Relaxed structures from a DFT study of an O vacancy near the interface of amorphous SiO2 on β-Ga2O3(-201)

They can include metastable forms and reference structures, such as a clean host or a free molecule. Learned potentials proposed many of the starting structures, and made any amorphous part.

A periodic cell (Ga60O155Si33), relaxed in r2SCAN:
248
Lattice="10.5862 0 0 0.3246 10.5813 0 0 0 27.0751" pbc="T T T"
Ga 4.102 6.877 0.319
Ga 8.01 0.603 0.4
Ga 10.282 2.897 0.622
Ga 1.772 4.785 0.659
O 9.798 1.117 0.85
O 3.53 5.185 0.817
O 5.842 7.189 0.894
O 8.073 9.4 0.9
O 1.443 3.052 1.105
O 8.974 6.544 1.052
O 2.067 0.343 1.238
Ga 6.396 8.852 1.317
O 10.771 8.889 1.266
O 6.958 1.656 1.422
O 6.318 4.484 1.441
O 3.05 8.021 1.405
O 4.135 2.391 1.465
O 5.153 10.124 1.511
O 9.094 3.867 1.562
O 0.857 5.994 1.671
Ga 4.58 4.104 2.195
Ga 0.183 0.087 2.28
Ga 5.333 1.226 2.336
Ga 7.466 3.253 2.303
Ga 6.617 6.113 2.304
Ga 9.06 8.463 2.272
Ga 2.495 2.111 2.395
Ga 1.49 7.556 2.434
Ga 3.55 9.62 2.422
Ga 9.726 5.464 2.518
O 7.233 7.998 2.971
O 0.824 1.534 3.311
O 1.737 9.321 3.334
O 9.556 10.058 3.259
O 5.808 2.886 3.447
O 3.01 3.689 3.386
O 7.985 5.312 3.428
O 5.108 5.689 3.364
O 10.083 7.289 3.409
O 3.524 0.755 3.453
O 6.395 0.103 3.625
O 8.562 2.287 3.645
O 0.164 4.389 3.721
O 4.572 8.548 3.674
O 2.346 6.541 3.785
Ga 8.065 0.611 4.151
Ga 10.26 2.691 4.182
Ga 1.878 4.821 4.226
Ga 4.076 6.877 4.246
Ga 6.235 9.045 4.247
Ga 1.604 9.409 5.224
Ga 3.474 0.933 5.297
Ga 5.642 3.085 5.254
Ga 7.82 5.226 5.268
Ga 9.992 7.313 5.277
O 7.336 3.554 5.847
O 3.278 9.836 5.845
O 5.154 1.408 5.868
O 9.509 5.644 5.879
O 1.081 7.763 5.861
O 0.122 0.032 5.993
O 7.956 0.712 6.027
O 6.637 6.426 5.998
O 8.787 8.521 5.961
O 2.323 2.14 6.071
O 10.151 2.801 6.053
O 4.477 4.258 6.053
O 1.724 4.905 6.09
O 3.896 7.03 6.092
O 6.075 9.176 6.07
Ga 8.371 2.449 7.034
Ga 9.464 10.029 7.007
Ga 6.162 0.358 7.105
Ga 0.775 1.544 7.058
Ga 2.957 3.663 7.111
Ga 10.571 4.535 7.083
Ga 5.093 5.798 7.069
Ga 2.137 6.656 7.083
Ga 7.263 7.939 7.069
Ga 4.293 8.803 7.112
O 9.582 1.199 8.049
O 6.861 1.864 8.134
O 1.157 3.289 8.137
O 9.015 3.941 8.137
O 3.32 5.399 8.105
O 0.593 6.064 8.121
O 5.517 7.558 8.065
O 2.754 8.185 8.113
O 7.695 9.686 8.06
O 4.927 10.35 8.12
O 6.149 4.715 8.245
O 8.334 6.859 8.246
O 1.779 0.477 8.317
O 10.489 8.961 8.251
O 3.997 2.604 8.373
Ga 7.826 5.183 8.764
Ga 10.026 7.284 8.831
Ga 5.691 3.054 8.92
Ga 1.598 9.381 8.874
Ga 3.451 0.94 8.983
Ga 9.496 1.258 9.874
Ga 5.329 7.692 9.924
Ga 7.502 9.833 9.923
Ga 1.04 3.367 10.01
Ga 3.168 5.507 9.972
O 4.885 5.973 10.366
O 7.056 8.111 10.384
O 9.228 10.219 10.431
O 0.532 1.706 10.569
O 2.7 3.835 10.572
O 7.745 5.273 10.628
O 9.925 7.298 10.686
O 4.234 8.901 10.692
O 1.404 9.413 10.712
O 6.038 0.372 10.782
O 3.205 1.125 10.806
O 5.87 3.241 10.753
O 2.066 6.735 10.764
O 10.468 4.499 10.97
O 8.532 2.256 11.209
Ga 8.054 7.043 11.553
Ga 10.321 9.114 11.614
Ga 8.775 4.131 11.69
Ga 5.77 4.943 11.682
Ga 0.579 6.134 11.776
Ga 2.778 8.289 11.803
Ga 1.57 0.632 11.912
Ga 6.464 1.831 11.948
Ga 3.537 2.767 12.043
Ga 4.741 10.41 11.957
O 8.749 8.607 12.483
O 4.291 4.367 12.638
O 6.468 6.421 12.568
O 10.469 0.124 12.67
O 3.03 9.959 12.718
Ga 9.19 1.339 12.824
O 4.814 1.571 12.761
O 9.124 5.931 12.832
O 0.886 7.843 12.871
O 1.892 2.305 12.959
O 7.3 3.628 12.996
O 3.76 7.153 12.974
O 1.546 5.113 13.065
O 5.796 9.311 13.145
O 7.543 0.711 13.266
Ga 7.555 9.461 13.539
O 9.599 3.019 13.686
Ga 3.278 5.549 13.704
Ga 5.465 7.567 13.724
Ga 0.916 3.57 13.88
Si 8.581 6.549 14.331
Si 8.134 3.621 14.421
O 7.437 7.72 14.501
Si 0.736 7.865 14.52
O 9.869 7.296 14.939
O 8.192 5.112 15.041
O 0.935 9.39 15.001
O 3.94 4.852 15.249
O 1.734 6.807 15.247
O 4.76 7.444 15.386
O 7.678 2.502 15.477
O 0.511 4.331 15.47
O 9.144 0.265 15.719
Si 0.396 10.355 16.176
Si 1.254 5.552 16.267
Si 8.041 1.238 16.445
O 0.95 1.106 16.457
O 2.815 2.939 16.534
Si 3.242 4.513 16.654
Si 4.735 8.154 16.779
O 6.729 0.429 16.93
O 3.8 9.509 16.871
O 6.267 8.558 17.203
O 0.202 6.177 17.319
Si 1.874 2.026 17.448
O 0.374 9.424 17.481
O 8.779 1.812 17.751
O 4.108 4.686 18.044
O 4.07 7.264 17.99
Si 6.621 9.875 18.052
O 7.978 4.259 18.247
O 2.882 1.137 18.321
Si 3.682 10.192 18.346
O 1.013 2.914 18.493
O 6.209 6.138 18.816
Si 8.26 2.811 18.902
Si 4.604 6.009 18.852
Si 10.405 6.404 18.859
O 5.238 10.206 18.884
O 8.804 6.631 18.984
Si 0.872 9.211 19.006
O 7.883 9.631 19.044
Si 7.634 5.542 19.189
O 2.459 9.472 19.171
O 0.593 7.687 19.438
O 6.885 2.257 19.568
O 0.273 5.126 19.719
Si 0.349 3.523 19.839
O 10.442 10.177 19.851
O 9.452 2.894 19.985
Si 8.891 9.886 20.293
O 4.11 6.042 20.4
O 7.601 5.009 20.706
O 7.974 0.535 21.137
Si 6.784 1.611 21.065
O 1.121 3.227 21.203
O 5.34 0.924 21.285
O 8.988 8.637 21.323
O 3.177 10.364 21.713
Si 4.217 5.692 21.991
Si 3.972 0.927 22.138
O 3.365 2.406 22.065
O 7.114 2.771 22.134
Si 7.073 4.386 22.094
O 5.514 4.766 22.268
Si 2.181 3.444 22.39
O 2.853 4.911 22.416
O 0.788 8.84 22.544
Si 9.727 8.703 22.767
Si 2.051 9.848 22.82
O 4.408 6.989 22.943
O 8.091 4.95 23.208
O 1.06 0.651 23.299
O 9.194 10.05 23.514
O 9.234 7.373 23.558
O 4.356 0.684 23.693
O 1.417 3.145 23.814
O 2.967 9.284 24.023
Si 8.175 6.267 24.141
O 6.659 6.749 24.296
Si 0.843 1.76 24.43
Si 5.152 7.309 24.374
O 5.467 8.902 24.55
Si 4.315 10.003 24.615
O 9.849 1.657 24.789
Si 8.946 0.274 24.908
O 8.669 5.825 25.601
O 4.225 6.831 25.592
O 7.627 0.715 25.696
O 1.592 1.417 25.841
O 9.937 9.735 25.9
O 4.049 10.521 26.127
O 10.786 7.244 26.282
O 1.806 9.359 26.359
Si 2.227 0.174 26.68
O 10.704 4.65 26.686
Si 9.765 6.048 26.743
Si 0.358 8.787 26.686

A periodic cell (Ga60O155Si33), relaxed in r2SCAN:
248
Lattice="10.5862 0 0 0.3246 10.5813 0 0 0 27.0751" pbc="T T T"
Ga 4.098 6.839 0.292
Ga 7.991 0.6 0.382
Ga 10.257 2.896 0.663
Ga 1.755 4.768 0.705
O 9.781 1.11 0.849
O 3.509 5.171 0.844
O 5.817 7.18 0.905
O 8.043 9.401 0.907
O 1.425 3.028 1.124
O 8.966 6.547 1.07
O 2.079 0.334 1.218
Ga 6.37 8.844 1.338
O 10.764 8.891 1.277
O 6.939 1.645 1.425
O 3.032 8.002 1.384
O 4.115 2.384 1.492
O 6.289 4.48 1.475
O 5.132 10.119 1.537
O 9.063 3.866 1.595
O 0.828 5.979 1.708
Ga 4.551 4.095 2.23
Ga 0.145 0.079 2.292
Ga 7.436 3.241 2.328
Ga 6.575 6.111 2.342
Ga 9.029 8.457 2.282
Ga 5.315 1.217 2.359
Ga 2.471 2.096 2.416
Ga 1.482 7.548 2.441
Ga 3.521 9.612 2.426
Ga 9.685 5.465 2.561
O 7.192 7.998 2.987
O 0.784 1.525 3.325
O 1.704 9.316 3.341
O 9.52 10.052 3.277
O 2.97 3.684 3.41
O 5.07 5.682 3.399
O 10.029 7.285 3.435
O 3.481 0.747 3.475
O 5.777 2.875 3.476
O 7.943 5.312 3.468
O 6.361 0.097 3.655
O 8.527 2.274 3.674
O 4.531 8.539 3.688
O 10.711 4.378 3.752
O 2.313 6.538 3.806
Ga 8.029 0.6 4.192
Ga 10.223 2.679 4.222
Ga 1.837 4.82 4.254
Ga 4.039 6.874 4.284
Ga 6.189 9.042 4.279
Ga 1.524 9.423 5.24
Ga 3.396 0.936 5.321
Ga 5.58 3.079 5.285
Ga 7.756 5.223 5.313
Ga 9.917 7.322 5.304
O 5.079 1.406 5.894
O 7.268 3.551 5.888
O 9.446 5.649 5.911
O 1.011 7.771 5.871
O 3.199 9.838 5.863
O 0.032 0.037 6.028
O 6.561 6.417 6.035
O 8.703 8.511 6.009
O 7.873 0.714 6.071
O 2.236 2.141 6.093
O 10.076 2.81 6.094
O 4.419 4.256 6.092
O 1.662 4.915 6.116
O 3.833 7.03 6.124
O 5.999 9.163 6.101
Ga 6.079 0.358 7.142
Ga 0.678 1.558 7.104
Ga 8.283 2.457 7.097
Ga 2.876 3.667 7.131
Ga 10.489 4.544 7.125
Ga 5.035 5.788 7.119
Ga 2.063 6.667 7.099
Ga 7.179 7.922 7.123
Ga 4.214 8.799 7.135
Ga 9.368 10.039 7.06
O 9.476 1.219 8.113
O 3.257 5.413 8.131
O 0.518 6.079 8.149
O 5.427 7.546 8.112
O 2.662 8.198 8.129
O 7.594 9.676 8.103
O 4.838 10.352 8.135
O 6.759 1.873 8.196
O 1.084 3.313 8.172
O 8.934 3.945 8.196
O 1.679 0.485 8.339
O 6.077 4.717 8.339
O 8.224 6.81 8.313
O 10.385 8.948 8.271
O 3.898 2.611 8.39
Ga 7.753 5.143 8.935
Ga 9.914 7.274 8.85
Ga 1.488 9.389 8.875
Ga 3.358 0.942 8.985
Ga 5.575 3.06 8.989
Ga 9.306 1.354 9.962
Ga 0.925 3.429 10.046
Ga 3.103 5.532 9.982
Ga 5.244 7.673 9.975
Ga 7.395 9.831 9.973
O 6.966 8.097 10.424
O 9.12 10.258 10.431
O 4.794 5.97 10.49
O 0.38 1.779 10.597
O 2.602 3.888 10.625
O 9.784 7.302 10.707
O 4.158 8.93 10.688
O 1.282 9.425 10.713
O 3.121 1.15 10.798
O 5.57 3.235 10.846
O 7.629 5.19 10.814
O 2.001 6.781 10.768
O 5.953 0.381 10.853
O 10.329 4.579 10.945
O 8.284 2.305 11.32
Ga 7.944 7.042 11.636
Ga 10.188 9.179 11.633
Ga 0.475 6.188 11.696
Ga 2.667 8.382 11.746
Ga 5.713 4.92 11.827
Ga 1.456 0.705 11.911
Ga 6.386 1.86 12.029
Ga 3.518 2.803 12.009
Ga 8.761 4.142 12.011
Ga 4.635 10.463 11.966
O 8.614 8.656 12.482
O 6.327 6.492 12.637
O 10.352 0.176 12.665
O 2.906 10.01 12.701
O 4.715 1.59 12.817
O 1.898 2.31 12.925
O 4.166 4.418 12.857
O 0.641 7.846 12.856
Ga 9.099 1.41 13
O 1.381 5.16 13.018
O 8.894 5.923 12.993
O 3.615 7.301 13.005
O 6.824 3.683 13.233
O 5.665 9.39 13.198
O 7.444 0.758 13.395
O 9.647 3.119 13.404
Ga 3.06 5.697 13.577
Ga 7.445 9.521 13.559
Ga 0.826 3.537 13.75
Ga 5.344 7.654 13.715
Si 8.329 6.555 14.463
Si 0.5 7.85 14.493
O 7.354 7.869 14.548
Si 6.72 3.903 14.896
O 0.779 9.361 14.967
O 1.65 6.851 15.064
O 9.731 7.156 15.08
O 7.595 5.278 15.203
O 4.838 7.222 15.404
O 9.269 0.539 15.538
O 0.826 4.155 15.474
O 7.421 2.588 15.596
O 3.228 5.16 15.566
Si 1.589 5.474 15.951
Si 0.483 10.525 16.048
O 1.206 1.194 16.187
Si 4.391 4.093 16.218
O 3.371 2.813 16.309
Si 8.055 1.307 16.36
Si 4.867 8.017 16.765
O 3.925 9.36 16.821
O 6.885 0.301 16.86
Si 2.208 2.063 17.173
O 6.394 8.455 17.16
O 1.043 5.921 17.376
O 0.49 9.708 17.434
O 8.888 1.751 17.66
O 4.681 4.581 17.769
O 4.265 7.121 17.993
Si 6.771 9.776 17.997
O 3.085 1.096 18.102
O 1.387 2.998 18.237
O 8.1 4.166 18.172
Si 3.835 10.148 18.247
Si 0.247 6.287 18.739
O 9.209 6.422 18.696
Si 8.472 2.748 18.84
Si 4.941 5.876 18.756
O 6.531 6.175 18.838
O 5.382 10.15 18.806
Si 1.008 9.276 18.907
O 8.013 9.527 19.019
Si 7.95 5.484 19.104
O 2.595 9.526 19.111
O 0.793 7.711 19.217
O 7.119 2.204 19.561
Si 0.698 3.46 19.65
O 0.622 5.077 19.73
O 9.785 2.85 19.772
O 10.57 10.11 19.857
O 4.336 5.79 20.262
Si 9.022 9.792 20.27
O 7.96 4.971 20.641
O 1.468 3.026 20.983
O 8.131 0.447 21.118
Si 6.976 1.554 21.051
O 5.525 0.877 21.281
O 9.115 8.545 21.304
O 3.343 10.262 21.721
Si 4.42 5.554 21.888
Si 7.343 4.348 22.013
O 7.373 2.729 22.083
O 5.775 4.709 22.138
Si 4.166 0.797 22.161
O 3.57 2.277 22.171
Si 2.359 3.315 22.297
O 3.055 4.773 22.304
O 0.897 8.777 22.532
Si 9.835 8.653 22.763
Si 2.179 9.765 22.808
O 4.527 6.848 22.873
O 8.3 4.913 23.176
O 1.202 0.574 23.276
O 9.297 10.006 23.497
O 9.323 7.349 23.579
O 4.571 0.494 23.697
O 1.472 3.083 23.664
O 3.069 9.174 24.018
Si 8.275 6.218 24.131
O 6.728 6.611 24.229
Si 5.217 7.155 24.349
Si 0.947 1.713 24.371
O 5.534 8.735 24.621
Si 4.413 9.869 24.641
O 9.959 1.591 24.746
Si 9.011 0.244 24.893
O 8.708 5.814 25.618
O 4.279 6.662 25.559
O 7.693 0.739 25.658
O 1.718 1.422 25.785
O 9.914 9.688 25.917
O 4.095 10.431 26.128
O 0.237 7.225 26.323
O 1.796 9.38 26.325
Si 2.273 0.162 26.662
O 10.7 4.633 26.724
Si 0.369 8.779 26.701
Si 9.781 6.043 26.78

A periodic cell (Ga60O155Si33, charge +1, net moment 1 μB), relaxed in r2SCAN:
248
Lattice="10.5862 0 0 0.3246 10.5813 0 0 0 27.0751" pbc="T T T"
Ga 4.104 6.867 0.321
Ga 8.01 0.611 0.385
Ga 10.284 2.899 0.629
Ga 1.773 4.781 0.676
O 9.799 1.118 0.847
O 3.527 5.185 0.844
O 5.839 7.193 0.902
O 8.068 9.409 0.899
O 8.971 6.533 1.043
O 1.443 3.048 1.124
O 2.077 0.334 1.241
Ga 6.393 8.858 1.314
O 10.766 8.891 1.268
O 6.963 1.655 1.429
O 3.052 8.018 1.409
O 4.133 2.396 1.48
O 6.313 4.49 1.455
O 5.153 10.129 1.528
O 9.096 3.862 1.58
O 0.856 5.99 1.69
Ga 4.575 4.109 2.208
Ga 0.175 0.095 2.279
Ga 5.334 1.231 2.341
Ga 7.463 3.257 2.305
Ga 6.608 6.122 2.314
Ga 9.051 8.481 2.278
Ga 2.493 2.115 2.408
Ga 1.486 7.563 2.432
Ga 3.543 9.626 2.423
Ga 9.717 5.471 2.519
O 7.222 8.015 2.979
O 0.814 1.538 3.323
O 1.725 9.329 3.336
O 9.547 10.073 3.27
O 3.004 3.694 3.408
O 7.978 5.329 3.439
O 5.104 5.697 3.384
O 10.065 7.301 3.411
O 3.512 0.762 3.466
O 5.803 2.893 3.459
O 6.379 0.123 3.652
O 8.546 2.306 3.672
O 0.146 4.406 3.744
O 4.553 8.563 3.693
O 2.329 6.559 3.804
Ga 8.053 0.626 4.161
Ga 10.251 2.702 4.188
Ga 1.865 4.834 4.229
Ga 4.063 6.888 4.25
Ga 6.219 9.059 4.253
Ga 1.582 9.429 5.219
Ga 3.455 0.949 5.303
Ga 5.624 3.101 5.26
Ga 7.805 5.243 5.272
Ga 9.968 7.334 5.273
O 5.126 1.435 5.899
O 7.308 3.582 5.879
O 9.485 5.673 5.903
O 1.05 7.791 5.876
O 3.246 9.86 5.868
O 0.1 0.051 6.004
O 7.925 0.74 6.049
O 6.619 6.435 6.019
O 8.762 8.541 5.973
O 2.307 2.157 6.088
O 10.137 2.826 6.069
O 4.463 4.271 6.075
O 1.708 4.923 6.101
O 3.877 7.045 6.103
O 6.046 9.191 6.083
Ga 8.344 2.474 7.05
Ga 9.436 10.054 7.005
Ga 6.136 0.387 7.123
Ga 0.752 1.566 7.059
Ga 2.938 3.679 7.116
Ga 10.553 4.555 7.088
Ga 5.076 5.812 7.072
Ga 2.116 6.677 7.072
Ga 7.234 7.961 7.072
Ga 4.271 8.82 7.115
O 9.557 1.226 8.055
O 3.297 5.42 8.116
O 0.576 6.086 8.135
O 5.486 7.567 8.085
O 2.731 8.2 8.125
O 7.659 9.711 8.077
O 4.904 10.367 8.143
O 6.833 1.896 8.19
O 1.148 3.321 8.165
O 8.995 3.963 8.157
O 1.749 0.512 8.336
O 6.104 4.746 8.301
O 8.289 6.888 8.267
O 10.448 8.996 8.266
O 3.959 2.638 8.417
Ga 7.799 5.202 8.768
Ga 9.992 7.306 8.805
Ga 1.568 9.407 8.847
Ga 3.427 0.96 8.995
Ga 5.649 3.086 8.969
Ga 9.454 1.305 9.869
Ga 5.294 7.705 9.931
Ga 7.445 9.873 9.93
Ga 1.037 3.393 10.027
Ga 3.123 5.547 9.954
O 7.005 8.153 10.421
O 9.169 10.275 10.448
O 4.815 6.004 10.456
O 0.486 1.748 10.591
O 7.704 5.295 10.638
O 2.682 3.897 10.661
O 9.872 7.322 10.667
O 4.215 8.934 10.698
O 1.369 9.445 10.693
O 5.996 0.409 10.83
O 3.179 1.162 10.825
O 5.726 3.286 10.843
O 2.029 6.765 10.775
O 10.436 4.513 10.984
O 8.477 2.296 11.217
Ga 8.022 7.061 11.542
Ga 10.272 9.152 11.578
Ga 8.728 4.162 11.69
Ga 0.512 6.169 11.733
Ga 5.673 4.97 11.775
Ga 2.734 8.347 11.756
Ga 1.538 0.658 11.891
Ga 6.42 1.864 12.001
Ga 4.704 10.443 11.976
Ga 3.519 2.811 12.085
O 8.721 8.626 12.488
O 6.445 6.428 12.599
O 10.438 0.147 12.655
O 2.987 9.987 12.716
Ga 9.153 1.351 12.802
O 4.768 1.606 12.819
O 9.081 5.945 12.839
O 0.793 7.877 12.818
O 4.246 4.408 12.924
O 1.87 2.319 12.968
O 7.254 3.626 13.037
O 3.72 7.242 12.98
O 1.457 5.152 13.069
O 5.757 9.347 13.203
O 7.513 0.737 13.288
Ga 7.533 9.484 13.543
O 9.568 3.024 13.709
Ga 3.132 5.698 13.694
Ga 5.457 7.588 13.715
Ga 0.858 3.562 13.831
Si 8.547 6.547 14.341
Si 0.645 7.924 14.447
Si 8.104 3.606 14.45
O 7.434 7.74 14.51
O 0.892 9.422 14.941
O 9.862 7.247 14.984
O 8.176 5.104 15.061
O 1.732 6.903 15.09
O 4.819 7.181 15.373
O 7.671 2.481 15.516
O 0.614 4.296 15.481
O 9.119 0.211 15.688
O 3.074 5.122 15.726
Si 1.45 5.559 16.002
Si 0.373 10.334 16.16
O 0.932 1.083 16.437
Si 8.026 1.173 16.437
O 2.907 2.784 16.505
Si 3.968 3.994 16.599
Si 4.791 7.983 16.741
O 3.834 9.323 16.823
O 6.715 0.349 16.907
O 6.311 8.448 17.135
Si 1.915 1.918 17.436
O 0.879 6.008 17.413
O 0.416 9.356 17.433
O 8.81 1.659 17.749
O 4.148 7.085 17.947
Si 6.651 9.758 18.014
O 4.199 4.51 18.128
O 2.921 0.981 18.248
O 8.039 4.104 18.164
Si 3.715 10.032 18.294
O 1.124 2.842 18.488
O 9.003 6.428 18.65
O 6.334 6.028 18.742
Si 10.62 6.264 18.784
O 5.261 10.056 18.845
Si 8.321 2.69 18.884
Si 4.728 5.893 18.856
Si 0.896 9.129 18.969
O 7.913 9.52 19.007
Si 7.785 5.434 19.063
O 2.492 9.344 19.131
O 0.608 7.614 19.417
O 6.922 2.191 19.539
O 0.343 5.021 19.739
Si 0.429 3.417 19.841
O 10.471 10.103 19.799
O 9.531 2.784 19.944
Si 8.924 9.809 20.258
O 4.213 6 20.377
O 7.784 4.984 20.613
Si 6.839 1.56 21.046
O 8.022 0.475 21.081
O 1.196 3.118 21.201
O 5.403 0.866 21.282
O 9.026 8.581 21.308
O 3.225 10.303 21.705
Si 7.206 4.369 22.006
Si 4.31 5.633 21.971
Si 4.034 0.851 22.141
O 3.445 2.337 22.073
O 7.225 2.749 22.064
O 5.645 4.746 22.165
Si 2.259 3.373 22.384
O 2.95 4.833 22.365
O 0.817 8.819 22.53
Si 9.757 8.685 22.762
Si 2.095 9.803 22.82
O 4.459 6.913 22.945
O 8.189 4.949 23.139
O 1.133 0.615 23.308
O 9.224 10.042 23.492
O 9.26 7.372 23.571
O 4.42 0.596 23.69
O 1.484 3.111 23.805
O 3.006 9.218 24.018
Si 8.219 6.235 24.122
O 6.689 6.669 24.285
Si 0.894 1.732 24.429
Si 5.187 7.237 24.386
O 5.499 8.828 24.583
Si 4.349 9.933 24.626
O 9.896 1.633 24.767
Si 8.973 0.265 24.892
O 8.703 5.78 25.581
O 4.248 6.761 25.596
O 7.657 0.728 25.676
O 1.631 1.407 25.848
O 9.937 9.717 25.891
O 4.066 10.471 26.129
O 10.794 7.233 26.291
O 1.807 9.351 26.357
Si 2.247 0.154 26.683
O 10.715 4.638 26.702
Si 9.771 6.035 26.741
Si 0.359 8.779 26.687
